Relaxed structures from a DFT study of an adlayer of (CH3)3CN on Si-terminated Mo3Si(110)

They can include metastable forms and reference structures, such as a clean host or a free molecule. Learned potentials proposed many of the starting structures, and made any amorphous part.

A slab (C12H27Mo48N3Si24), relaxed in rev-vdW-DF2 with the first 32 atoms held:
114
Lattice="11.9807 0 0 -3.9936 11.2955 0 0 0 25" pbc="T T F"
Si 5.99 0 6
Si 9.984 1.412 6
Si 1.997 2.824 6
Si 5.99 4.236 6
Si -1.997 5.648 6
Si 1.997 7.06 6
Si 5.99 8.472 6
Si -1.997 9.884 6
Mo 0.499 0.706 6.865
Mo 3.494 0.706 6.865
Mo -0.499 3.53 6.865
Mo 8.486 3.53 6.865
Mo 4.493 6.354 6.865
Mo 7.488 6.354 6.865
Mo 0.499 9.178 6.865
Mo 3.494 9.178 6.865
Mo 7.987 0.706 7.729
Mo 5.99 2.118 7.729
Mo 3.994 3.53 7.729
Mo 1.997 4.942 7.729
Mo 0 6.354 7.729
Mo -1.997 7.766 7.729
Mo 7.987 9.178 7.729
Mo 5.99 10.589 7.729
Mo 1.498 2.118 8.594
Mo 10.483 2.118 8.594
Mo 6.489 4.942 8.594
Mo 9.485 4.942 8.594
Mo 2.496 7.766 8.594
Mo 5.491 7.766 8.594
Mo -1.498 10.589 8.594
Mo 1.498 10.589 8.594
Si 3.994 1.402 9.434
Si 7.99 2.83 9.43
Si 0 4.237 9.43
Si 3.99 5.659 9.443
Si 7.99 7.064 9.442
Si 7.989 11.288 9.432
Si 0.009 8.498 9.46
Si 3.987 9.863 9.455
Mo 9.429 0.605 10.343
Mo 6.537 0.764 10.323
Mo 5.427 3.448 10.342
Mo 2.554 3.615 10.308
Mo 1.442 6.3 10.321
Mo -1.44 6.449 10.344
Mo -2.556 9.109 10.319
Mo 6.559 9.241 10.314
Mo 2.01 0.718 11.128
Mo -0.012 2.095 11.108
Mo 9.997 3.528 11.131
Mo 8.027 4.967 11.142
Mo 6.002 6.338 11.129
Mo 3.994 7.758 11.179
Mo 2.006 9.177 11.215
Mo 0.017 10.595 11.186
Mo 7.552 2.191 12.047
Mo 0.493 4.845 12.076
Mo 4.419 2.129 12.192
Mo 3.577 4.977 12.151
Mo 8.497 7.678 12.167
Mo -0.514 7.86 12.187
Mo 4.54 10.496 12.198
Mo 7.505 10.677 12.15
Si 1.942 2.829 12.649
Si 6.064 0.092 12.72
Si 9.944 1.475 12.684
Si 6.099 4.219 12.685
Si -1.893 5.581 12.689
Si 1.953 6.966 12.725
Si 6.083 8.398 12.676
Si -2.069 9.949 12.673
N 10.071 0.016 13.675
N 4.665 3.861 13.664
N -2.034 7.042 13.677
C 10.111 0.029 15.167
H 0.309 0.158 15.188
H -0.511 1.739 15.234
C 4.628 3.906 15.156
H 5.746 5.78 15.213
H 3.977 5.987 15.191
H 7.777 6.928 15.244
C -2.032 7.039 15.169
H 2.452 3.966 15.306
H -0.865 5.197 15.342
H 8.587 5.338 15.275
H 0.116 6.684 15.338
H -2.802 9.071 15.345
H 6.896 9.294 15.332
H 7.968 0.382 15.372
H 8.95 1.869 15.354
H 5.687 2.012 15.385
H 3.144 2.32 15.373
H 6.75 3.441 15.375
H -1.022 8.96 15.381
H 5.117 9.402 15.416
C 11.424 0.7 15.601
C 4.797 5.369 15.591
C 8.646 6.378 15.639
C 8.918 0.825 15.709
C 5.775 3.057 15.719
C 3.295 3.367 15.682
C -0.828 6.243 15.692
C -1.954 8.471 15.705
C 6.057 9.895 15.713
H 11.506 0.717 16.699
H 4.797 5.448 16.69
H 8.587 6.364 16.738
H 8.933 0.835 16.81
H 5.765 3.08 16.82
H 3.287 3.407 16.782
H -0.825 6.238 16.792
H -1.977 8.461 16.806
H 6.109 9.911 16.812

A slab (C12H27Mo48N3Si24), relaxed in rev-vdW-DF2 with the first 32 atoms held:
114
Lattice="11.9807 0 0 -3.9936 11.2955 0 0 0 25" pbc="T T F"
Si 5.99 0 6
Si 9.984 1.412 6
Si 1.997 2.824 6
Si 5.99 4.236 6
Si -1.997 5.648 6
Si 1.997 7.06 6
Si 5.99 8.472 6
Si -1.997 9.884 6
Mo 0.499 0.706 6.865
Mo 3.494 0.706 6.865
Mo -0.499 3.53 6.865
Mo 8.486 3.53 6.865
Mo 4.493 6.354 6.865
Mo 7.488 6.354 6.865
Mo 0.499 9.178 6.865
Mo 3.494 9.178 6.865
Mo 7.987 0.706 7.729
Mo 5.99 2.118 7.729
Mo 3.994 3.53 7.729
Mo 1.997 4.942 7.729
Mo 0 6.354 7.729
Mo -1.997 7.766 7.729
Mo 7.987 9.178 7.729
Mo 5.99 10.589 7.729
Mo 1.498 2.118 8.594
Mo 10.483 2.118 8.594
Mo 6.489 4.942 8.594
Mo 9.485 4.942 8.594
Mo 2.496 7.766 8.594
Mo 5.491 7.766 8.594
Mo -1.498 10.589 8.594
Mo 1.498 10.589 8.594
Si 3.994 1.402 9.434
Si 7.99 2.83 9.43
Si 0 4.237 9.429
Si 3.99 5.659 9.443
Si 7.99 7.064 9.442
Si 7.988 11.288 9.431
Si 0.009 8.498 9.46
Si 3.987 9.863 9.455
Mo 9.429 0.605 10.343
Mo 6.538 0.764 10.323
Mo 5.427 3.448 10.342
Mo 2.554 3.615 10.308
Mo 1.442 6.3 10.321
Mo -1.44 6.449 10.343
Mo -2.556 9.11 10.319
Mo 6.559 9.241 10.314
Mo 2.01 0.718 11.128
Mo -0.012 2.095 11.108
Mo 9.997 3.528 11.131
Mo 8.026 4.967 11.143
Mo 6.002 6.338 11.129
Mo 3.994 7.758 11.179
Mo 2.007 9.177 11.215
Mo 0.017 10.595 11.187
Mo 7.552 2.191 12.047
Mo 0.493 4.845 12.075
Mo 3.577 4.979 12.15
Mo 7.506 10.677 12.149
Mo 4.418 2.129 12.192
Mo 8.498 7.68 12.168
Mo -0.513 7.859 12.186
Mo 4.541 10.496 12.199
Si 1.942 2.829 12.649
Si 6.064 0.092 12.72
Si 9.944 1.476 12.683
Si 6.099 4.218 12.685
Si -1.894 5.58 12.688
Si 1.953 6.966 12.725
Si 6.083 8.398 12.676
Si -2.068 9.949 12.673
N 10.076 0.017 13.674
N 4.663 3.863 13.664
N -2.031 7.041 13.676
C 10.123 0.034 15.166
H 0.316 0.215 15.175
H -0.541 1.777 15.225
C 4.626 3.913 15.155
H 5.787 5.761 15.209
H 4.023 6.008 15.181
C -2.025 7.042 15.169
H 2.452 4.022 15.302
H -0.929 5.157 15.348
H 8.535 5.391 15.282
H 0.11 6.605 15.327
H 7.782 7.008 15.252
H -2.72 9.102 15.345
H 6.959 9.322 15.331
H 7.972 0.336 15.38
H 8.917 1.846 15.351
H 5.642 1.996 15.391
H 3.107 2.361 15.378
H 6.738 3.4 15.375
H -0.944 8.926 15.368
H 5.179 9.382 15.422
C 11.421 0.737 15.593
C 4.828 5.373 15.586
C 8.632 6.428 15.645
C 8.913 0.803 15.711
C 5.753 3.04 15.721
C 3.281 3.406 15.682
C -0.849 6.203 15.689
C -1.892 8.471 15.7
C 6.107 9.901 15.714
H 11.508 0.756 16.69
H 4.827 5.457 16.683
H 8.578 6.417 16.744
H 8.933 0.818 16.812
H 5.744 3.067 16.822
H 3.273 3.452 16.782
H -0.839 6.205 16.79
H -1.907 8.465 16.801
H 6.163 9.92 16.814

A slab (C12H27Mo48N3Si24), relaxed in rev-vdW-DF2 with the first 32 atoms held:
114
Lattice="11.9807 0 0 -3.9936 11.2955 0 0 0 25" pbc="T T F"
Si 5.99 0 6
Si 9.984 1.412 6
Si 1.997 2.824 6
Si 5.99 4.236 6
Si -1.997 5.648 6
Si 1.997 7.06 6
Si 5.99 8.472 6
Si -1.997 9.884 6
Mo 0.499 0.706 6.865
Mo 3.494 0.706 6.865
Mo -0.499 3.53 6.865
Mo 8.486 3.53 6.865
Mo 4.493 6.354 6.865
Mo 7.488 6.354 6.865
Mo 0.499 9.178 6.865
Mo 3.494 9.178 6.865
Mo 7.987 0.706 7.729
Mo 5.99 2.118 7.729
Mo 3.994 3.53 7.729
Mo 1.997 4.942 7.729
Mo 0 6.354 7.729
Mo -1.997 7.766 7.729
Mo 7.987 9.178 7.729
Mo 5.99 10.589 7.729
Mo 1.498 2.118 8.594
Mo 10.483 2.118 8.594
Mo 6.489 4.942 8.594
Mo 9.485 4.942 8.594
Mo 2.496 7.766 8.594
Mo 5.491 7.766 8.594
Mo -1.498 10.589 8.594
Mo 1.498 10.589 8.594
Si 3.994 1.402 9.434
Si 7.99 2.83 9.43
Si 0 4.237 9.43
Si 3.99 5.659 9.443
Si 7.99 7.064 9.442
Si 7.988 11.288 9.432
Si 0.009 8.498 9.46
Si 3.987 9.863 9.455
Mo 9.429 0.605 10.343
Mo 6.537 0.764 10.323
Mo 5.427 3.448 10.342
Mo 2.553 3.615 10.308
Mo 1.441 6.3 10.322
Mo -1.44 6.449 10.344
Mo -2.556 9.109 10.319
Mo 6.559 9.241 10.314
Mo 2.01 0.718 11.128
Mo -0.012 2.095 11.108
Mo 9.997 3.528 11.131
Mo 8.026 4.967 11.142
Mo 6.002 6.338 11.129
Mo 3.994 7.758 11.179
Mo 2.006 9.177 11.215
Mo 0.017 10.595 11.187
Mo 7.552 2.191 12.047
Mo 0.492 4.845 12.075
Mo 3.577 4.979 12.15
Mo 7.505 10.677 12.15
Mo 4.418 2.129 12.192
Mo 8.497 7.679 12.167
Mo -0.514 7.859 12.187
Mo 4.54 10.497 12.198
Si 1.942 2.829 12.649
Si 6.063 0.092 12.72
Si 9.944 1.475 12.683
Si 6.099 4.218 12.686
Si -1.894 5.58 12.688
Si 1.952 6.966 12.725
Si 6.083 8.398 12.675
Si -2.069 9.949 12.673
N 10.072 0.017 13.675
N 4.663 3.863 13.664
N -2.033 7.042 13.677
C 10.114 0.031 15.167
H 0.312 0.152 15.185
H -0.502 1.736 15.23
C 4.625 3.913 15.156
H 5.791 5.758 15.211
H 4.027 6.01 15.181
C -2.031 7.041 15.169
H 7.777 6.978 15.246
H 2.451 4.029 15.3
H -0.908 5.172 15.348
H 8.55 5.371 15.277
H 0.109 6.636 15.334
H -2.759 9.089 15.345
H 6.894 9.296 15.335
H 7.972 0.395 15.371
H 8.961 1.876 15.355
H 5.633 1.993 15.392
H 3.1 2.366 15.377
H 6.734 3.393 15.377
H -0.981 8.941 15.373
H 5.116 9.406 15.416
C 11.429 0.698 15.599
C 4.83 5.373 15.587
C 8.633 6.409 15.641
C 8.924 0.832 15.709
C 5.749 3.037 15.722
C 3.278 3.41 15.681
C -0.845 6.219 15.692
C -1.922 8.471 15.703
C 6.056 9.898 15.714
H 11.512 0.716 16.696
H 4.828 5.456 16.684
H 8.576 6.397 16.74
H 8.939 0.842 16.81
H 5.739 3.064 16.823
H 3.269 3.456 16.781
H -0.839 6.219 16.793
H -1.939 8.464 16.803
H 6.107 9.915 16.814

A slab (C12H27Mo48N3Si24), relaxed in rev-vdW-DF2 with the first 32 atoms held:
114
Lattice="11.9807 0 0 -3.9936 11.2955 0 0 0 25" pbc="T T F"
Si 5.99 0 6
Si 9.984 1.412 6
Si 1.997 2.824 6
Si 5.99 4.236 6
Si -1.997 5.648 6
Si 1.997 7.06 6
Si 5.99 8.472 6
Si -1.997 9.884 6
Mo 0.499 0.706 6.865
Mo 3.494 0.706 6.865
Mo -0.499 3.53 6.865
Mo 8.486 3.53 6.865
Mo 4.493 6.354 6.865
Mo 7.488 6.354 6.865
Mo 0.499 9.178 6.865
Mo 3.494 9.178 6.865
Mo 7.987 0.706 7.729
Mo 5.99 2.118 7.729
Mo 3.994 3.53 7.729
Mo 1.997 4.942 7.729
Mo 0 6.354 7.729
Mo -1.997 7.766 7.729
Mo 7.987 9.178 7.729
Mo 5.99 10.589 7.729
Mo 1.498 2.118 8.594
Mo 10.483 2.118 8.594
Mo 6.489 4.942 8.594
Mo 9.485 4.942 8.594
Mo 2.496 7.766 8.594
Mo 5.491 7.766 8.594
Mo -1.498 10.589 8.594
Mo 1.498 10.589 8.594
Si 7.989 2.816 9.432
Si 0 4.225 9.434
Si 3.996 5.654 9.429
Si 7.987 7.061 9.43
Si -0.004 8.483 9.443
Si 3.997 9.888 9.441
Si 0.009 0.026 9.46
Si 3.987 1.391 9.456
Mo 9.425 0.638 10.319
Mo 6.559 0.769 10.314
Mo 5.436 3.429 10.343
Mo 2.544 3.588 10.323
Mo 1.433 6.272 10.341
Mo -1.44 6.439 10.308
Mo -2.552 9.123 10.321
Mo 6.547 9.273 10.344
Mo 9.998 3.542 11.129
Mo 7.975 4.918 11.108
Mo 6.003 6.351 11.131
Mo 4.033 7.791 11.141
Mo 2.008 9.162 11.129
Mo 2.006 0.705 11.215
Mo 0.017 2.123 11.186
Mo 0 10.581 11.18
Mo 3.559 5.014 12.046
Mo 7.506 2.205 12.149
Mo 8.479 7.669 12.076
Mo 4.541 2.024 12.198
Mo 0.427 4.952 12.19
Mo -0.418 7.799 12.154
Mo 4.503 10.502 12.166
Mo 7.473 10.683 12.188
Si 9.929 5.654 12.649
Si 9.912 1.478 12.674
Si 2.07 2.915 12.72
Si 5.95 4.298 12.684
Si 2.106 7.044 12.683
Si 6.093 8.403 12.688
Si -2.042 9.79 12.725
Si 2.089 11.221 12.675
N 6.08 2.839 13.675
N 0.676 6.68 13.664
N 5.951 9.864 13.676
C 6.123 2.852 15.166
H 8.296 3.049 15.179
H 7.427 4.604 15.231
C 0.642 6.714 15.157
H 1.647 8.652 15.218
H -0.133 8.75 15.216
H 3.773 9.798 15.237
C 5.949 9.86 15.169
H 9.228 0.618 15.344
H 6.964 0.849 15.327
H -1.534 6.643 15.316
H 7.064 7.987 15.347
H 4.548 8.192 15.273
H 8.087 9.446 15.337
H 11.004 0.457 15.382
H 5.184 0.9 15.42
H 3.97 3.135 15.38
H 4.901 4.654 15.35
H 1.813 4.884 15.363
H -0.744 5.04 15.361
H 2.789 6.375 15.375
C 7.415 3.563 15.597
C 0.728 8.181 15.602
C 4.629 9.23 15.636
C 6.109 1.422 15.712
C 4.906 3.611 15.71
C 1.838 5.928 15.711
C -0.654 6.091 15.681
C 7.131 9.032 15.693
C 6.065 11.289 15.705
H 7.501 3.581 16.694
H 0.735 8.251 16.701
H 4.567 9.219 16.735
H 6.166 1.44 16.811
H 4.926 3.626 16.811
H 1.825 5.935 16.812
H -0.661 6.119 16.782
H 7.134 9.031 16.794
H 6.041 11.28 16.806

A slab (C16H36Mo48N4Si24), relaxed in rev-vdW-DF2 with the first 32 atoms held:
128
Lattice="11.9807 0 0 -3.9936 11.2955 0 0 0 25" pbc="T T F"
Si 5.99 0 6
Si 9.984 1.412 6
Si 1.997 2.824 6
Si 5.99 4.236 6
Si -1.997 5.648 6
Si 1.997 7.06 6
Si 5.99 8.472 6
Si -1.997 9.884 6
Mo 0.499 0.706 6.865
Mo 3.494 0.706 6.865
Mo -0.499 3.53 6.865
Mo 8.486 3.53 6.865
Mo 4.493 6.354 6.865
Mo 7.488 6.354 6.865
Mo 0.499 9.178 6.865
Mo 3.494 9.178 6.865
Mo 7.987 0.706 7.729
Mo 5.99 2.118 7.729
Mo 3.994 3.53 7.729
Mo 1.997 4.942 7.729
Mo 0 6.354 7.729
Mo -1.997 7.766 7.729
Mo 7.987 9.178 7.729
Mo 5.99 10.589 7.729
Mo 1.498 2.118 8.594
Mo 10.483 2.118 8.594
Mo 6.489 4.942 8.594
Mo 9.485 4.942 8.594
Mo 2.496 7.766 8.594
Mo 5.491 7.766 8.594
Mo -1.498 10.589 8.594
Mo 1.498 10.589 8.594
Si 7.986 2.811 9.427
Si 0.001 4.245 9.426
Si -0.001 8.458 9.427
Si 3.994 9.893 9.426
Si 0.032 0.016 9.482
Si 3.956 1.387 9.46
Si 4.025 5.663 9.481
Si 7.949 7.035 9.46
Mo 9.444 0.63 10.309
Mo 6.549 0.773 10.345
Mo 5.454 3.443 10.341
Mo 2.547 3.596 10.277
Mo 1.457 6.278 10.309
Mo -1.438 6.421 10.345
Mo -2.533 9.091 10.341
Mo 6.541 9.244 10.277
Mo 0.02 2.19 11.127
Mo 9.955 3.538 11.113
Mo 7.935 4.906 11.131
Mo 4.013 7.838 11.127
Mo 1.967 9.185 11.113
Mo -0.052 10.554 11.131
Mo 1.943 0.697 11.376
Mo 5.936 6.345 11.376
Mo 4.401 2.027 12.058
Mo 0.423 4.911 12.135
Mo 3.493 5.074 12.131
Mo 8.395 7.675 12.058
Mo 4.416 10.559 12.135
Mo 7.486 10.721 12.131
Mo 7.576 2.064 12.218
Mo -0.411 7.712 12.218
Si 5.856 0.006 12.674
Si 10.043 1.439 12.656
Si 2.055 2.997 12.687
Si 9.85 5.653 12.674
Si 2.057 7.087 12.656
Si 6.048 8.644 12.687
Si 5.986 3.954 12.755
Si -2.001 9.601 12.755
N 5.25 5.439 13.354
N -2.738 11.087 13.355
N 7.304 0.313 13.659
N -0.683 5.961 13.659
H 3.305 0.998 14.703
H 7.298 6.647 14.703
C 1.326 0.105 14.829
H -0.417 1.408 14.848
H 1.13 2.288 14.811
C 5.32 5.753 14.829
H 3.575 7.055 14.849
H 5.123 7.935 14.811
H 7.321 4.899 15.048
H -0.667 10.546 15.048
H -0.766 3.693 15.052
H 3.225 9.34 15.052
C 7.329 0.214 15.15
C 0.619 1.399 15.216
H 9.63 4.483 15.236
H 1.383 5.11 15.238
C -0.658 5.863 15.15
C 4.612 7.047 15.216
H 1.641 10.132 15.236
H 5.376 10.755 15.238
C 2.794 0.193 15.258
H 3.571 4.531 15.288
C 6.788 5.842 15.258
H 7.564 10.18 15.287
H 9.24 1.229 15.415
H 5.498 1.376 15.374
H 5.105 3.637 15.361
H 1.252 6.879 15.415
H 9.491 7.023 15.374
H -2.883 9.285 15.361
H 6.997 2.334 15.488
C -1.293 4.522 15.546
H -0.992 7.982 15.488
C 2.699 10.169 15.546
C 4.629 4.602 15.583
C -3.359 10.251 15.583
C 8.764 0.269 15.673
C 0.777 5.919 15.673
C 6.532 1.372 15.754
C -1.456 7.019 15.754
H 2.87 0.407 16.336
H 0.605 1.494 16.313
H 6.864 6.055 16.336
H 4.598 7.141 16.313
H -1.247 4.373 16.636
H 2.746 10.02 16.636
H 4.683 4.776 16.669
H -3.305 10.424 16.669
H 8.766 0.167 16.77
H 0.779 5.817 16.77
H 6.5 1.286 16.852
H -1.488 6.934 16.852

A slab (C16H36Mo48N4Si24), relaxed in rev-vdW-DF2 with the first 32 atoms held:
128
Lattice="11.9807 0 0 -3.9936 11.2955 0 0 0 25" pbc="T T F"
Si 5.99 0 6
Si 9.984 1.412 6
Si 1.997 2.824 6
Si 5.99 4.236 6
Si -1.997 5.648 6
Si 1.997 7.06 6
Si 5.99 8.472 6
Si -1.997 9.884 6
Mo 0.499 0.706 6.865
Mo 3.494 0.706 6.865
Mo -0.499 3.53 6.865
Mo 8.486 3.53 6.865
Mo 4.493 6.354 6.865
Mo 7.488 6.354 6.865
Mo 0.499 9.178 6.865
Mo 3.494 9.178 6.865
Mo 7.987 0.706 7.729
Mo 5.99 2.118 7.729
Mo 3.994 3.53 7.729
Mo 1.997 4.942 7.729
Mo 0 6.354 7.729
Mo -1.997 7.766 7.729
Mo 7.987 9.178 7.729
Mo 5.99 10.589 7.729
Mo 1.498 2.118 8.594
Mo 10.483 2.118 8.594
Mo 6.489 4.942 8.594
Mo 9.485 4.942 8.594
Mo 2.496 7.766 8.594
Mo 5.491 7.766 8.594
Mo -1.498 10.589 8.594
Mo 1.498 10.589 8.594
Si 0.008 4.238 9.429
Si 3.982 5.642 9.425
Si 4.004 9.889 9.427
Si 7.977 11.293 9.43
Si 3.983 1.366 9.461
Si 7.991 2.857 9.48
Si 7.976 7.017 9.459
Si 0.004 8.508 9.481
Mo 9.428 0.644 10.311
Mo 6.535 0.777 10.28
Mo 5.422 3.464 10.34
Mo 2.536 3.603 10.345
Mo 1.439 6.289 10.302
Mo -1.453 6.421 10.272
Mo -2.565 9.114 10.341
Mo 6.533 9.258 10.345
Mo 1.983 0.646 11.139
Mo 0.021 2.095 11.124
Mo 10.047 3.573 11.129
Mo 5.977 6.294 11.129
Mo 4.012 7.741 11.115
Mo 2.061 9.225 11.126
Mo 7.995 4.886 11.368
Mo 0.011 10.535 11.382
Mo 4.433 2.001 12.058
Mo 7.611 2.162 12.134
Mo 8.43 7.646 12.055
Mo -0.376 7.801 12.122
Mo 4.492 10.514 12.141
Mo 0.513 4.883 12.153
Mo 3.426 5.007 12.195
Mo 7.411 10.654 12.218
Si 1.997 7.128 12.638
Si 6.132 0.115 12.694
Si 9.989 1.479 12.657
Si 2.038 2.706 12.689
Si -1.853 5.757 12.68
Si 6.039 8.349 12.672
Si 5.723 4.137 12.751
Si -2.258 9.78 12.756
N 7.363 3.94 13.358
N -0.613 9.56 13.353
N 1.9 4.19 13.661
N 5.858 9.816 13.661
H 9.806 4.347 14.656
H 8.079 6.267 14.669
H 3.722 0.551 14.76
C 7.642 4.138 14.826
H 1.552 8.598 14.767
C -0.336 9.682 14.832
H 6.357 5.899 14.94
H 1.746 10.365 14.858
H 9.261 2.696 15.012
H 3.747 9.022 15.072
H -1.886 11.19 15.124
C 9.065 3.758 15.214
C 1.915 4.283 15.156
H 3.679 5.564 15.209
C 7.384 5.599 15.206
H -0.765 7.581 15.239
H 4.999 7.767 15.242
C 1.133 9.517 15.203
C 5.772 9.807 15.152
H 8.413 0.218 15.254
H 6.776 2.188 15.307
H 3.62 2.932 15.286
H -0.071 3.415 15.316
H -0.053 5.199 15.282
H 2.133 6.454 15.27
H -2.199 8.63 15.317
C -0.807 11.055 15.308
H 10.139 0.639 15.418
H 7.451 8.432 15.359
H 2.035 2.147 15.52
H 5.631 3.546 15.461
H 7.894 10.154 15.472
C 6.677 3.24 15.621
C 2.652 5.546 15.611
C -1.126 8.574 15.551
C 4.704 8.782 15.557
C 2.621 3.054 15.731
C 0.471 4.309 15.662
C 7.127 9.412 15.743
C 5.38 11.187 15.68
H 9.218 3.947 16.288
H 7.526 5.746 16.288
H 1.229 9.461 16.299
H -0.617 11.182 16.386
H -1 8.669 16.641
H 4.559 8.776 16.648
H 6.895 3.312 16.697
H 2.705 5.575 16.711
H 2.733 3.142 16.823
H 0.447 4.327 16.764
H 7.065 9.353 16.842
H 5.292 11.155 16.777

A slab (C16H36Mo48N4Si24), relaxed in rev-vdW-DF2 with the first 32 atoms held:
128
Lattice="11.9807 0 0 -3.9936 11.2955 0 0 0 25" pbc="T T F"
Si 5.99 0 6
Si 9.984 1.412 6
Si 1.997 2.824 6
Si 5.99 4.236 6
Si -1.997 5.648 6
Si 1.997 7.06 6
Si 5.99 8.472 6
Si -1.997 9.884 6
Mo 0.499 0.706 6.865
Mo 3.494 0.706 6.865
Mo -0.499 3.53 6.865
Mo 8.486 3.53 6.865
Mo 4.493 6.354 6.865
Mo 7.488 6.354 6.865
Mo 0.499 9.178 6.865
Mo 3.494 9.178 6.865
Mo 7.987 0.706 7.729
Mo 5.99 2.118 7.729
Mo 3.994 3.53 7.729
Mo 1.997 4.942 7.729
Mo 0 6.354 7.729
Mo -1.997 7.766 7.729
Mo 7.987 9.178 7.729
Mo 5.99 10.589 7.729
Mo 1.498 2.118 8.594
Mo 10.483 2.118 8.594
Mo 6.489 4.942 8.594
Mo 9.485 4.942 8.594
Mo 2.496 7.766 8.594
Mo 5.491 7.766 8.594
Mo -1.498 10.589 8.594
Mo 1.498 10.589 8.594
Si 0.01 4.239 9.43
Si 3.983 5.645 9.429
Si 4.003 9.886 9.43
Si 7.977 11.293 9.429
Si 3.982 1.368 9.459
Si 7.991 2.858 9.479
Si 7.976 7.016 9.459
Si 0.004 8.506 9.479
Mo 9.427 0.642 10.303
Mo 6.533 0.773 10.275
Mo 5.422 3.465 10.34
Mo 2.536 3.604 10.346
Mo 1.441 6.29 10.303
Mo -1.454 6.421 10.274
Mo -2.564 9.112 10.34
Mo 6.53 9.252 10.346
Mo 1.987 0.647 11.136
Mo 0.023 2.096 11.126
Mo 10.05 3.577 11.128
Mo 5.981 6.296 11.136
Mo 4.017 7.744 11.126
Mo 2.064 9.225 11.127
Mo 7.998 4.886 11.373
Mo 0.011 10.534 11.373
Mo 4.43 1.998 12.056
Mo 7.61 2.154 12.123
Mo 8.425 7.646 12.056
Mo -0.376 7.801 12.122
Mo 0.515 4.891 12.157
Mo 3.429 5.006 12.195
Mo 4.509 10.538 12.158
Mo 7.423 10.655 12.194
Si 9.985 1.483 12.638
Si 1.999 7.131 12.639
Si 6.13 0.114 12.685
Si 2.036 2.708 12.691
Si -1.857 5.761 12.685
Si 6.031 8.356 12.692
Si 5.73 4.132 12.751
Si -2.256 9.779 12.751
N 7.369 3.91 13.355
N -0.616 9.557 13.355
N 1.908 4.194 13.663
N 5.902 9.842 13.664
H 3.89 0.559 14.73
H 9.792 4.463 14.715
H 7.924 6.209 14.721
H 1.793 10.169 14.747
C 7.65 4.056 14.829
C -0.338 9.699 14.83
H 9.386 2.747 14.912
H 1.435 8.435 14.883
H 2.221 0.027 15.044
H 6.245 5.705 15.027
C 9.096 3.767 15.204
C 1.938 4.299 15.157
H 3.739 5.532 15.187
C 1.114 9.437 15.205
C 5.937 9.952 15.157
H 7.752 11.163 15.178
H 10.238 0.819 15.257
H 6.959 2.027 15.256
H 3.609 2.91 15.295
H -0.069 3.489 15.345
H -0.003 5.272 15.285
C 7.298 5.479 15.259
H 2.219 6.465 15.264
H -0.978 7.652 15.254
H 7.596 8.548 15.299
H 4.007 10.947 15.285
C -0.714 11.113 15.269
H 5.689 3.266 15.402
H -2.283 8.856 15.384
H 3.921 9.166 15.355
H 2.006 2.163 15.53
H 5.985 7.816 15.535
C 6.755 3.059 15.585
C 2.716 5.543 15.6
C -1.214 8.679 15.579
C 6.731 11.188 15.594
C 2.613 3.056 15.739
C 0.499 4.373 15.674
C 6.601 8.704 15.742
C 4.501 10.045 15.678
H 9.221 3.871 16.294
H 7.454 5.609 16.342
H 1.228 9.508 16.299
H -0.553 11.241 16.351
H 6.94 3.132 16.668
H 2.781 5.572 16.699
H -1.041 8.758 16.663
H 6.8 11.219 16.693
H 2.726 3.147 16.83
H 0.485 4.408 16.776
H 6.714 8.797 16.833
H 4.49 10.085 16.779
